Relaxed structures from a DFT study of the reaction Sr-O + H2O → Sr-OH + H-O of one molecule with one Sr-O bond in amorphous SrTiO3

They can include metastable forms, forms that only their symmetry keeps from distorting, and reference structures, such as a clean host or a free molecule. Many lattices were held, and may come from another functional. Learned potentials proposed many of the starting structures, and made any amorphous part.

A cell of the film after the reaction (2 H, 64 O, 21 Sr and 21 Ti atoms), relaxed in r2SCAN+rVV10:
108
Lattice="11.5329 0.0916 -0.0986 0.0963 11.2279 0.1256 -0.1031 0.1355 11.4863" pbc="T T T"
Ti 0.843 3.361 0.044
O 0.542 5.178 0.109
Ti 9.339 8.421 0.1
Sr 7.657 3.293 0.35
O 10.246 3.436 0.296
Ti 3.611 8.858 0.344
O 7.974 9.76 0.32
Sr 5.563 0.093 0.418
Ti 4.325 3.259 0.557
O 9.627 6.76 0.923
O 3.775 6.967 0.869
O 5.523 4.652 0.978
O 0.194 11.005 0.951
O 8.617 1.056 1.069
Ti 10.224 5.004 1.298
O 1.609 9.024 1.47
O 4.267 1.838 1.66
O 1.076 2.553 1.736
O 4.131 9.857 1.773
Sr 2.308 0.401 1.925
Sr 1.544 6.649 1.962
Ti 8.457 10.687 1.971
O 9.758 9.222 2.067
O 6.189 7.112 2.157
O 3.199 4.457 2.31
O 8.805 4.612 2.291
Ti 4.85 5.943 2.291
Ti 0.131 9.534 2.467
Sr 10.383 1.854 2.683
O 11.512 4.851 2.664
O 6.807 10.832 2.666
Ti 1.824 3.678 3.128
Sr 8.415 7.055 3.134
O 0.296 8.083 3.588
O 0.494 10.869 3.626
O 7.291 2.205 3.657
Sr 5.239 9.178 3.68
O 9.119 11.254 3.747
O 5.643 4.84 3.777
O 3.967 6.78 3.795
Sr 4.865 2.578 3.881
O 2.412 2.321 4.156
Ti 7.344 0.592 4.298
O 10.421 3.234 4.635
O 1.578 4.93 4.58
Ti 11.176 4.794 4.707
O 7.662 8.996 4.696
O 5.485 0.297 4.771
O 9.853 6.055 4.901
Sr 8.06 4.082 5.064
Ti 5.273 6.075 5.097
Sr 10.165 9.433 5.089
O 7.064 6.473 5.23
Sr 1.968 7.407 5.274
Sr 1.843 0.253 5.4
O 3.21 9.476 5.353
O 5.072 7.784 5.991
O 7.598 1.063 6.17
Ti 7.145 8.186 6.199
O 5.088 2.517 6.39
Ti 5.579 0.847 6.643
Sr 2.458 3.83 6.649
O 11.422 4.938 6.63
O 11.512 7.756 6.597
O 4.77 5.263 6.653
O 11.388 10.773 6.654
Ti 10.317 6.426 6.83
Ti 4.321 9.484 6.801
O 6.212 9.787 6.918
O 8.805 8.019 6.995
O 1.304 1.669 7.263
O 8.502 5.209 7.334
O 3.974 11.265 7.29
O 9.926 1.953 7.573
O 2.504 6.246 7.587
Ti 11.391 0.876 7.691
H 1.743 6.85 7.67
Ti 4.614 6.754 7.919
Ti 8.195 1.21 8.081
O 6.497 7.236 8.172
O 3.866 8.46 8.212
O 6.282 0.896 8.408
Sr 10.591 9.026 8.539
Sr 5.831 3.625 8.639
O 3.429 3.329 8.701
Ti 8.177 6.419 8.712
O 10.195 6.489 8.704
Sr 10.081 3.982 8.913
O 8.963 10.939 8.881
Sr 2.758 1.086 9.157
Sr 6.824 9.692 9.275
O 8.187 2.429 9.454
O 4.601 5.901 9.461
O 0.464 11.014 9.491
H 3.155 3.588 9.604
O 7.654 5.26 9.968
O 0.372 2.553 10.064
O 8.372 7.958 10.055
Sr 2.296 6.164 10.154
O 1.945 8.507 10.602
Sr 9.988 0.997 10.665
O 5.318 2.584 10.875
O 5.009 9.195 10.874
O 10.746 9.183 10.927
Sr 6.092 6.902 11.122
Ti 1.025 10.063 11.114
O 2.622 3.748 11.161
O 2.679 10.926 11.245

A cell of the film after the gas was taken out (63 O, 21 Sr and 21 Ti atoms), relaxed in r2SCAN+rVV10:
105
Lattice="11.5329 0.0916 -0.0986 0.0963 11.2279 0.1256 -0.1031 0.1355 11.4863" pbc="T T T"
Ti 9.36 8.459 0.124
O 10.203 3.553 0.218
O 8.056 9.874 0.317
Sr 5.646 0.101 0.43
Ti 4.318 3.233 0.423
Sr 7.63 3.342 0.398
Ti 3.636 8.921 0.384
O 5.469 4.676 0.839
O 9.816 6.8 0.935
O 3.847 7.098 0.953
O 0.196 11.044 0.96
O 8.631 1.127 1.16
Ti 10.187 5.007 1.329
Sr 1.476 6.691 1.446
O 1.677 9.126 1.51
O 4.389 1.903 1.633
O 1.033 2.614 1.625
O 4.177 9.947 1.792
Sr 2.34 0.494 1.896
Ti 8.48 10.736 2.036
O 3.141 4.504 2.111
O 6.284 7.081 2.055
O 9.77 9.274 2.105
Ti 4.9 5.988 2.225
O 8.785 4.662 2.331
Ti 0.185 9.541 2.509
Sr 10.483 1.804 2.717
O 0.049 4.843 2.669
O 6.823 10.827 2.725
Ti 1.819 3.715 2.99
Sr 8.466 7.156 3.122
O 0.298 8.068 3.544
O 7.256 2.209 3.732
O 5.707 4.805 3.678
Sr 5.198 9.191 3.745
O 0.544 10.874 3.681
O 4.09 6.774 3.797
O 9.114 11.3 3.824
Sr 4.853 2.581 3.91
O 2.404 2.302 4.011
Ti 7.311 0.599 4.371
O 1.627 4.857 4.542
O 10.48 3.301 4.585
Ti 11.246 4.856 4.677
O 5.429 0.329 4.845
O 7.648 9.068 4.791
O 9.922 6.123 4.873
Sr 8.14 4.147 4.993
Ti 5.38 6.012 5.035
Sr 10.216 9.513 5.135
O 7.139 6.518 5.152
Sr 1.956 7.322 5.226
Sr 1.936 0.246 5.478
O 3.205 9.389 5.469
O 5.084 7.646 6.084
O 7.512 1.119 6.232
Ti 7.126 8.165 6.242
Sr 2.536 3.773 6.49
O 5.07 5.004 6.523
O 11.497 5.018 6.593
O 11.515 7.839 6.636
O 4.662 2.316 6.705
O 11.438 10.924 6.717
Ti 5.45 0.711 6.767
Ti 10.335 6.468 6.829
Ti 4.253 9.279 6.955
O 6.133 9.728 6.975
O 8.79 8.034 7.051
O 2.718 6.028 7.235
O 8.592 5.277 7.328
O 1.451 1.76 7.359
O 3.934 11.059 7.498
O 9.933 1.97 7.604
Ti 4.409 6.433 7.784
Ti -0.052 0.921 7.884
Ti 8.192 1.21 8.071
O 6.515 7.174 8.262
O 3.75 8.189 8.295
O 6.275 0.841 8.457
Sr 10.516 9.155 8.516
Sr 6.031 3.623 8.61
Ti 8.173 6.48 8.726
O 10.336 6.55 8.716
O 8.925 10.938 8.889
Sr 10.005 4.029 8.995
Sr 1.462 6.631 9.214
Sr 2.897 1.247 9.29
O 4.481 5.49 9.289
Sr 6.832 9.666 9.313
O 8.146 2.432 9.447
O 0.463 11.017 9.514
O 0.236 2.451 9.937
O 7.68 5.255 9.955
O 8.405 7.964 10.1
Sr 9.911 0.96 10.697
O 5.31 2.545 10.734
O 1.887 8.481 10.699
O 2.641 3.176 10.928
Sr 5.827 6.818 10.884
O 10.753 9.209 10.921
O 5.013 9.252 10.88
O 0.672 5.222 11.131
Ti 1.03 10.117 11.131
O 2.697 10.952 11.208
Ti 0.822 3.437 11.32

A cell of the film with the gas or its products, at a minimum along the reaction's path (2 H, 64 O, 21 Sr and 21 Ti atoms), relaxed in r2SCAN+rVV10:
108
Lattice="11.2745 0.0599 0.3633 0.0563 11.0389 -0.1256 0.3775 -0.1313 12.0262" pbc="T T T"
Ti 0.301 0.669 0.068
Sr 3.244 2.06 0.378
Sr 8.582 10.242 0.446
O 6.943 1.22 0.472
O 2.36 8.27 0.547
O 1.99 10.979 0.452
O 0.604 2.517 0.585
O 4.856 9.924 0.717
O 5.617 3.749 0.811
O 5.689 6.542 1.132
Ti 5.946 8.451 1.298
O 0.612 5.27 1.363
Sr 3.164 6.001 1.371
Ti 3.123 9.589 1.424
O 8.041 5.062 1.483
Ti 9.804 5.656 1.589
Sr 8.822 2.545 1.698
Sr 0.127 8.78 1.686
O 10.419 0.245 1.918
Ti 6.315 5.141 2.243
Ti 0.835 3.564 2.252
O 2.627 3.542 2.365
O 7.141 9.199 2.413
O 4.205 1.464 2.585
O 9.89 7.043 2.724
O 4.083 8.364 2.679
O 2.014 9.859 2.896
O 10.049 4.329 2.994
Sr 6.307 0.435 3.075
O 0.252 1.992 3.216
O 6.455 3.253 3.179
O 4.598 5.087 3.168
Ti 4.58 3.119 3.254
O 6.932 6.145 3.689
O 1.017 7.326 3.739
Ti 10.232 0.413 3.84
O 8.599 1.119 3.867
Ti 11.003 5.997 4.072
Ti 2.649 8.315 4.063
O 10.202 9.697 4.061
O 0.753 4.437 4.172
Sr 8.257 8.2 4.516
Sr 2.683 0.719 4.582
Ti 5.322 6.505 4.756
O 3.473 6.894 4.883
O 4.26 2.718 4.99
Sr 7.882 4.204 5.079
O 5.294 0.231 5.272
Ti 11.308 2.709 5.391
O 9.821 6.215 5.367
O 2.566 9.451 5.425
O 10.925 0.79 5.639
Sr 2.876 4.64 5.68
O 6.073 7.842 5.716
O 1.527 2.6 5.943
O 5.385 5.235 5.928
O 9.866 3.235 6.292
Ti 5.234 1.622 6.383
O 6.908 2.435 6.406
Sr 11.397 9.54 6.41
H 10.557 7 6.518
Sr 8.688 0.874 6.947
O 8.893 9.34 6.891
Sr 4.697 9.563 6.941
H 0.63 6.566 7.035
O 3.466 0.983 7.256
O 11.08 7.292 7.324
O 1.468 5.529 7.442
O 7.641 4.734 7.569
Sr 10.002 5.034 7.882
Sr 5.987 6.497 7.947
O 5.891 0.632 7.999
O 4.989 3.053 8.044
Sr 1.291 1.931 8.199
Ti 6.84 3.299 8.216
O 3.4 7.948 8.2
Ti 8.312 8.727 8.501
O 0.475 9.463 8.527
Ti 2.59 6.439 8.592
O 6.547 8.821 8.62
O 10.342 0.972 8.835
Ti 4.318 1.171 8.932
O 4.018 5.357 8.895
O 8.666 6.993 9.018
O 8.079 2.214 9.052
O 4.125 10.652 9.607
O 3.056 2.547 9.687
O 10.842 3.534 9.698
Ti 4.418 3.884 9.929
O 9.032 9.787 9.888
Ti 10.846 10.662 9.89
O 6.326 4.233 9.98
O 1.666 6.709 10.099
Ti 9.599 2.329 10.165
Sr 10.738 7.614 10.213
O 1.124 0.493 10.283
Sr 2.4 9.218 10.259
Sr 6.321 10.395 10.522
O 5.377 1.883 10.599
Sr 1.17 4.418 10.971
Sr 7.76 5.859 11.243
O 8.541 3.321 11.392
O 10.069 1.098 11.514
O 3.623 4.378 11.458
Ti 6.787 2.625 11.592
O 11.225 9.619 11.656
O 7.323 8.359 11.832
O 10.305 5.937 11.858

A cell of the film with the gas or its products, at a minimum along the reaction's path (2 H, 64 O, 21 Sr and 21 Ti atoms), relaxed in r2SCAN+rVV10:
108
Lattice="11.2745 0.0599 0.3633 0.0563 11.0389 -0.1256 0.3775 -0.1313 12.0262" pbc="T T T"
Ti 0.295 0.68 0.083
Sr 3.241 2.051 0.359
Sr 8.58 10.238 0.442
O 6.934 1.228 0.46
O 1.979 10.976 0.468
O 0.603 2.522 0.589
O 2.353 8.262 0.551
O 4.846 9.924 0.713
O 5.621 3.766 0.796
O 5.697 6.546 1.139
Ti 5.941 8.457 1.301
O 0.625 5.266 1.35
Sr 3.179 5.994 1.367
Ti 3.12 9.582 1.429
O 8.056 5.064 1.488
Ti 9.823 5.662 1.593
Sr 8.823 2.55 1.698
Sr 0.123 8.779 1.69
O 10.408 0.247 1.924
Ti 6.327 5.142 2.241
Ti 0.839 3.572 2.259
O 2.637 3.542 2.357
O 7.14 9.205 2.413
O 4.211 1.454 2.564
O 9.904 7.038 2.744
O 4.082 8.359 2.674
O 2.015 9.85 2.907
O 10.061 4.326 2.994
Sr 6.321 0.44 3.083
O 0.271 1.988 3.224
Ti 4.588 3.106 3.232
O 6.465 3.239 3.158
O 4.609 5.077 3.17
O 6.943 6.137 3.692
O 1.004 7.341 3.79
Ti 10.242 0.414 3.851
O 8.614 1.135 3.888
Ti 10.992 6.001 4.112
Ti 2.649 8.309 4.073
O 10.195 9.698 4.059
O 0.759 4.434 4.174
Sr 8.256 8.198 4.518
Sr 2.678 0.707 4.588
Ti 5.339 6.496 4.763
O 3.491 6.891 4.881
O 4.273 2.698 4.97
Sr 7.895 4.181 5.061
O 5.302 0.218 5.266
Ti 11.323 2.703 5.4
O 9.802 6.201 5.387
O 2.573 9.437 5.439
Sr 2.907 4.625 5.642
O 10.958 0.774 5.65
O 6.087 7.83 5.727
O 5.392 5.224 5.93
O 1.538 2.617 5.963
O 9.873 3.219 6.288
Ti 5.24 1.615 6.373
O 6.914 2.417 6.394
Sr 11.39 9.465 6.406
H 10.412 7.109 6.717
Sr 8.701 0.864 6.947
O 8.863 9.338 6.872
Sr 4.725 9.561 6.926
H 0.73 6.428 7.096
O 3.472 0.96 7.246
O 1.469 5.655 7.305
O 7.636 4.722 7.529
O 10.963 7.323 7.505
Sr 9.97 5.033 7.87
O 5.893 0.622 8.002
O 4.988 3.038 8.017
Sr 5.998 6.484 7.968
Sr 1.289 1.867 8.191
Ti 6.837 3.3 8.197
O 3.474 7.976 8.269
Ti 8.298 8.713 8.487
O 0.516 9.514 8.527
Ti 2.61 6.488 8.559
O 6.539 8.837 8.614
O 3.952 5.314 8.804
O 10.323 0.975 8.854
Ti 4.321 1.17 8.919
O 8.08 2.235 9.05
O 8.576 6.97 9.035
O 4.116 10.683 9.647
O 3.048 2.547 9.667
O 10.858 3.535 9.683
Ti 4.409 3.88 9.9
O 6.305 4.282 9.93
O 9.043 9.763 9.872
Ti 10.844 10.659 9.904
O 1.654 6.704 10.042
Ti 9.607 2.336 10.159
Sr 10.717 7.612 10.155
O 1.119 0.508 10.306
Sr 2.395 9.235 10.281
Sr 6.319 10.395 10.518
O 5.377 1.923 10.577
Sr 1.172 4.421 10.965
Sr 7.756 5.866 11.25
O 8.538 3.335 11.382
O 3.627 4.4 11.424
O 10.06 1.107 11.52
Ti 6.792 2.632 11.585
O 11.216 9.615 11.651
O 7.312 8.369 11.832
O 10.315 5.962 11.864

A cell of the film after the reaction (2 H, 64 O, 21 Sr and 21 Ti atoms), relaxed in r2SCAN+rVV10:
108
Lattice="11.2745 0.0599 0.3633 0.0563 11.0389 -0.1256 0.3775 -0.1313 12.0262" pbc="T T T"
Ti 0.241 0.682 0.086
Sr 3.139 2.17 0.316
O 1.962 11.016 0.439
O 2.298 8.29 0.536
O 0.537 2.559 0.609
Sr 8.531 10.307 0.556
O 6.88 1.171 0.736
O 4.832 9.829 0.653
O 5.377 3.736 0.963
O 5.694 6.531 1.158
Ti 5.96 8.428 1.308
O 0.571 5.295 1.398
Sr 3.17 6.002 1.381
Ti 3.094 9.61 1.382
O 8.01 5.017 1.552
Ti 9.771 5.657 1.7
Sr 8.87 2.548 1.775
Sr 0.105 8.811 1.754
O 10.403 0.287 1.978
Ti 0.804 3.604 2.278
Ti 6.294 5.149 2.337
O 2.596 3.579 2.351
O 7.091 9.22 2.463
O 4.176 1.474 2.561
O 4.065 8.352 2.68
O 9.865 7.069 2.797
O 2.027 9.887 2.886
O 10.028 4.367 3.111
Sr 6.287 0.459 3.181
O 0.205 2.029 3.236
Ti 4.539 3.132 3.217
O 6.439 3.298 3.227
O 4.566 5.133 3.238
O 1.02 7.414 3.745
O 6.899 6.171 3.756
Ti 10.218 0.418 3.914
O 8.59 1.146 3.953
Ti 2.674 8.351 4.043
O 10.156 9.693 4.087
O 0.766 4.48 4.243
Ti 11.023 6.062 4.171
Sr 2.679 0.715 4.612
Sr 8.197 8.214 4.567
Ti 5.243 6.503 4.801
O 4.244 2.733 4.968
O 3.37 6.882 4.97
Sr 7.935 4.251 5.101
O 5.257 0.259 5.334
Ti 11.316 2.712 5.411
O 2.557 9.454 5.434
O 9.903 6.369 5.473
O 10.923 0.766 5.679
O 5.977 7.879 5.724
Sr 2.889 4.565 5.834
O 1.552 2.538 5.913
O 5.343 5.255 5.99
H 1.84 7.097 6.101
Ti 5.229 1.671 6.43
O 6.883 2.528 6.411
O 9.921 3.28 6.361
Sr 11.325 9.236 6.377
O 1.192 6.9 6.813
O 8.881 9.407 6.903
Sr 8.679 0.95 6.952
Sr 4.676 9.619 6.988
O 3.432 1.04 7.307
O 7.731 4.872 7.529
Sr 10.222 5.27 7.764
O 5.854 0.658 8.008
O 1.492 4.601 8.031
Sr 5.895 6.546 7.99
O 4.978 3.101 8.053
Sr 1.183 1.979 8.201
Ti 6.854 3.478 8.181
O 3.412 8.001 8.326
Ti 2.334 6.609 8.403
H 2.248 4.163 8.463
Ti 8.341 8.802 8.521
O 3.786 5.429 8.699
O 6.567 8.804 8.654
O 10.244 1.039 8.889
O 11.517 9.47 8.906
Ti 4.288 1.253 8.958
O 8.008 2.329 8.989
O 8.894 7.116 8.951
O 3.042 2.631 9.68
O 4.081 10.743 9.662
O 10.609 3.627 9.809
Ti 4.361 4.093 9.815
O 6.197 4.572 9.788
O 1.434 6.819 9.91
Ti 10.748 10.72 9.906
O 8.926 9.886 9.968
Ti 9.45 2.377 10.19
Sr 2.335 9.278 10.245
O 1.046 0.515 10.271
Sr 6.287 10.38 10.521
Sr 10.546 7.74 10.557
O 5.434 1.92 10.662
Sr 1.08 4.515 10.916
Sr 7.738 5.792 11.287
O 3.563 4.545 11.363
O 8.292 3.27 11.459
O 9.988 1.151 11.562
O 11.189 9.725 11.742
Ti 6.661 2.519 11.877
O 7.419 8.317 11.889
O 10.254 5.886 11.955

A cell of the film with the gas or its products, at a minimum along the reaction's path (2 H, 64 O, 21 Sr and 21 Ti atoms), relaxed in r2SCAN+rVV10:
108
Lattice="11.9933 0.1967 -0.0699 0.2008 11.3358 -0.0047 -0.0698 -0.004 11.3715" pbc="T T T"
O 0.064 1.683 0.041
O 6.002 4.019 0.183
O 10.171 8.739 0.394
Ti 9.305 10.267 0.548
Ti 6.283 9.993 0.945
O 1.067 10.474 0.866
O 6.179 8.211 0.959
Ti 11.93 0.773 1.317
O 8.355 3.292 1.256
O 6.33 1.495 1.602
O 10.434 11.444 1.586
O 3.26 1.021 1.832
Sr 3.216 9.85 1.82
O 2.092 7.527 1.867
Ti 6.451 3.466 1.998
Sr 10.736 3.866 2.047
O 8.13 9.991 1.97
O 0.663 5.099 2.1
Sr 4.758 6.601 2.109
Sr 8.32 7.268 2.061
Sr 2.31 3.257 2.368
O 4.715 3.2 2.628
Sr 11.853 9.111 2.564
O 5.499 10.664 2.64
Ti 4.814 1.201 2.678
O 0.277 1.649 2.893
O 6.727 5.188 2.889
Sr 8.381 0.921 3.099
Ti 1.612 6.285 3.105
O 9.435 5.432 3.366
O 9.911 8.26 3.54
O 4.498 8.502 3.522
O 3.123 5.41 3.556
O 7.048 2.89 3.782
O 1.451 10.466 3.859
Ti 8.148 4.415 4.095
O 9.524 2.87 4.192
O 7.189 8.122 4.321
Ti 5.924 9.468 4.267
O 0.81 7.243 4.408
Ti 1.047 0.855 4.45
O 2.297 2.189 4.54
O 4.839 1.191 4.625
Ti 8.876 9.28 4.597
O 7.496 10.664 4.56
Sr 5.002 4.428 4.878
O 10.205 10.579 5.034
O 11.626 4.265 5.259
Sr 10.662 6.587 5.278
Sr 3 8.399 5.289
H 0.871 9.924 5.29
Ti 10.617 2.9 5.611
O 11.818 1.464 5.701
O 7.787 4.988 5.773
Ti 3.542 1.493 5.854
O 5.292 9.58 5.955
O 2.246 0.223 6.156
O 9.215 8.505 6.207
O 0.563 9.75 6.235
O 4.188 6.329 6.296
Sr 6.765 0.67 6.45
O 3.553 3.323 6.566
Sr 6.92 7.5 6.794
H 1.114 9.102 6.754
Ti 10.474 10.073 6.844
Sr 1.273 4.114 7.12
O 6.407 3.156 7.239
O 9.629 3.241 7.175
O 4.506 1.191 7.406
O 2.204 7.99 7.532
O 8.955 10.871 7.51
Ti 0.925 0.433 7.645
O 11.575 6.082 7.57
Ti 8.005 4.094 7.693
O 11.244 8.751 7.935
Ti 4.738 3.057 7.995
Ti 3.653 6.6 7.961
O 11.423 11.451 7.989
Ti 0.674 7.108 8.337
O 0.949 2.077 8.369
O 7.939 5.707 8.369
O 4.873 7.79 8.513
Sr 4.406 10.181 8.49
O 2.065 5.775 8.738
O 6.647 11.183 8.698
O 4.593 4.857 8.754
O 2.03 10.9 8.949
O 7.931 8.533 8.993
Ti 8.153 10.302 9.123
Sr 10.449 2.102 9.363
O 8.062 3.202 9.46
Sr 9.824 6.988 9.581
O 4.467 2.475 9.71
Sr 11.959 9.992 9.975
O 0.262 7.375 10.073
Sr 6.284 6.972 10.219
O 9.673 11.1 10.192
Sr 2.408 1.364 10.596
Sr 6.49 1.493 10.558
Ti 4.305 4.333 10.655
O 10.227 4.269 10.862
Ti 8.476 4.26 11.039
O 7.502 10.472 11.021
O 4.095 6.062 11.159
O 2.759 3.714 11.35
Sr 1.596 5.901 11.278
O 8.207 6.021 11.288
O 4.811 10.532 11.277

A cell of the film with the gas or its products, at a minimum along the reaction's path (2 H, 64 O, 21 Sr and 21 Ti atoms), relaxed in r2SCAN+rVV10:
108
Lattice="11.9933 0.1967 -0.0699 0.2008 11.3358 -0.0047 -0.0698 -0.004 11.3715" pbc="T T T"
O 8.146 5.986 -0.026
O 4.986 10.536 0.038
O 6.058 3.949 0.142
O 12.022 2.072 0.241
O 10.076 8.588 0.398
O 1.274 10.746 0.515
Ti 9.379 10.176 0.588
Ti 6.344 10.018 1.108
O 8.343 3.269 1.215
O 6.2 8.247 1.188
Ti 0.096 0.554 1.53
O 6.345 1.451 1.623
O 10.631 11.282 1.631
O 3.307 1.107 1.761
Sr 10.705 3.919 1.798
O 0.664 5.125 1.849
Sr 3.191 9.924 1.789
O 1.979 7.658 1.93
Ti 6.488 3.46 1.997
Sr 4.779 6.562 2.149
Sr 8.351 7.217 2.091
O 8.206 10.04 2.058
Sr 2.295 3.317 2.257
O 4.715 3.252 2.567
Ti 4.811 1.253 2.674
O 5.451 10.701 2.759
O 6.739 5.168 2.889
O 0.077 2.018 2.964
Ti 1.482 6.272 2.989
Sr 8.447 0.926 3.118
Sr 11.855 9.287 3.12
O 1.316 11.068 3.198
O 9.437 5.394 3.371
O 4.456 8.489 3.533
O 3.037 5.498 3.554
O 9.844 8.239 3.618
O 7.033 2.87 3.757
Ti 8.167 4.389 4.123
Ti 0.908 1.163 4.332
O 9.452 2.865 4.292
Ti 5.823 9.461 4.302
O 0.636 6.985 4.394
O 7.144 8.115 4.373
O 2.279 2.332 4.501
O 4.786 1.328 4.642
Ti 8.736 9.24 4.601
O 7.463 10.671 4.591
Sr 4.992 4.262 4.869
O 10.223 10.575 5.018
Sr 2.99 7.8 5.192
O 11.517 4.308 5.434
Sr 10.543 6.556 5.378
O 1.126 9.445 5.388
H 1.629 10.263 5.637
O 11.76 1.535 5.744
Ti 10.526 2.926 5.719
Ti 3.457 1.51 5.842
O 7.835 4.975 5.809
O 5.214 9.617 5.966
O 2.085 0.279 6.081
H 0.678 9.106 6.227
O 9.147 8.576 6.261
O 4.393 6.171 6.352
Sr 6.667 0.583 6.515
O 3.45 3.287 6.622
Sr 6.945 7.358 6.841
Ti 10.355 10.129 6.77
O 6.315 3.102 7.168
Sr 1.208 4.156 7.207
O 9.558 3.174 7.309
O 4.403 1.129 7.391
O 11.703 8.905 7.352
O 2.519 7.955 7.549
Ti 0.842 0.595 7.635
O 11.596 6.189 7.619
O 8.911 10.911 7.569
Ti 7.918 3.983 7.764
O 11.399 11.45 7.893
Ti 4.678 2.996 8.009
Ti 3.798 6.542 7.999
Ti 0.789 7.218 8.216
Sr 4.211 10.034 8.236
O 0.793 2.167 8.488
O 7.907 5.579 8.488
O 5.047 7.729 8.505
O 2.108 5.818 8.717
O 6.554 10.925 8.724
O 4.598 4.783 8.767
O 1.985 11.001 8.855
O 8.164 8.446 8.979
Ti 8.149 10.212 9.173
Sr 10.356 2.074 9.494
O 7.867 3.026 9.454
O 4.403 2.434 9.72
Sr 9.901 6.744 9.712
O 0.282 7.526 9.911
Sr 11.988 10.067 9.908
O 9.695 11.045 10.238
Sr 6.366 7.296 10.356
Sr 6.301 1.287 10.574
Sr 2.263 1.417 10.604
Ti 4.362 4.357 10.643
O 10 4.292 10.674
Ti 8.232 4.225 10.977
O 4.217 6.114 11.147
O 7.545 10.277 11.066
Sr 1.709 6.089 11.189
O 2.774 3.833 11.296

A cell of the film with the gas or its products, at a minimum along the reaction's path (2 H, 64 O, 21 Sr and 21 Ti atoms), relaxed in r2SCAN+rVV10:
108
Lattice="11.9933 0.1967 -0.0699 0.2008 11.3358 -0.0047 -0.0698 -0.004 11.3715" pbc="T T T"
O 6.033 3.993 0.192
O 10.171 8.742 0.365
Ti 9.303 10.274 0.535
Ti 6.297 10.002 0.949
O 1.063 10.415 0.868
O 6.174 8.221 0.973
Ti 11.954 0.738 1.302
O 8.379 3.284 1.305
O 6.333 1.472 1.605
O 10.446 11.444 1.564
O 2.129 7.497 1.844
Sr 3.237 9.811 1.774
O 3.219 0.981 1.916
Ti 6.451 3.442 2.009
O 8.139 9.998 1.966
Sr 10.753 3.894 2.142
O 0.676 5.123 2.143
Sr 8.304 7.263 2.077
Sr 4.762 6.641 2.17
Sr 2.325 3.26 2.361
Sr 11.828 8.984 2.397
O 4.714 3.171 2.618
O 5.49 10.643 2.642
Ti 4.809 1.176 2.687
O 0.312 1.653 2.865
O 6.715 5.184 2.898
Sr 8.404 0.92 3.114
Ti 1.662 6.296 3.131
O 9.414 5.458 3.419
O 9.904 8.281 3.524
O 3.149 5.374 3.553
O 4.397 8.546 3.6
O 7.038 2.881 3.792
O 1.27 10.445 3.797
Ti 8.114 4.427 4.112
O 9.5 2.889 4.214
O 7.144 8.118 4.311
Ti 5.883 9.461 4.294
O 0.845 7.279 4.405
Ti 1.023 0.969 4.485
O 7.453 10.666 4.539
O 4.797 1.224 4.628
O 2.208 2.319 4.629
Ti 8.858 9.305 4.579
H 0.891 10.076 4.666
Sr 4.999 4.439 4.892
O 10.132 10.633 5.012
O 11.608 4.298 5.215
Sr 10.697 6.646 5.282
Sr 2.881 8.629 5.408
Ti 10.588 2.962 5.624
O 11.786 1.515 5.682
O 7.72 4.959 5.796
Ti 3.532 1.517 5.876
O 2.24 0.205 6.003
O 5.31 9.615 6.005
O 9.214 8.525 6.182
O 0.531 9.88 6.218
O 4.224 6.338 6.311
Sr 6.735 0.63 6.452
O 3.596 3.343 6.591
Sr 6.896 7.504 6.802
H 0.828 9.175 6.825
Ti 10.509 10.08 6.802
Sr 1.295 4.09 7.071
O 9.65 3.304 7.204
O 6.437 3.088 7.318
O 4.442 1.16 7.422
O 8.969 10.877 7.504
Ti 0.926 0.324 7.578
O 11.598 6.054 7.559
O 2.251 7.935 7.604
Ti 8.005 4.102 7.725
O 11.269 8.727 7.896
Ti 4.755 3.048 8.033
Ti 3.668 6.589 7.966
O 11.414 11.459 8.005
O 1.023 2.004 8.267
O 7.927 5.722 8.374
Ti 0.708 7.058 8.352
O 4.906 7.757 8.551
Sr 4.471 10.146 8.597
O 2.08 5.711 8.744
O 6.666 11.212 8.71
O 4.624 4.829 8.797
O 2.042 10.824 8.884
O 7.932 8.543 8.994
Ti 8.175 10.315 9.103
Sr 10.489 2.103 9.35
O 8.129 3.232 9.499
Sr 9.826 7.007 9.554
O 4.499 2.441 9.737
Sr 11.956 9.975 9.949
O 0.268 7.35 10.08
Sr 6.305 6.92 10.246
O 9.673 11.112 10.189
Sr 2.402 1.355 10.502
Sr 6.554 1.516 10.565
Ti 4.322 4.308 10.688
O 10.301 4.234 10.947
O 7.505 10.473 11.018
Ti 8.549 4.247 11.092
O 4.113 6.024 11.219
O 2.758 3.674 11.343
Sr 1.602 5.862 11.287
O 8.265 6.012 11.305
O 4.808 10.524 11.278
O 0.039 1.587 11.356
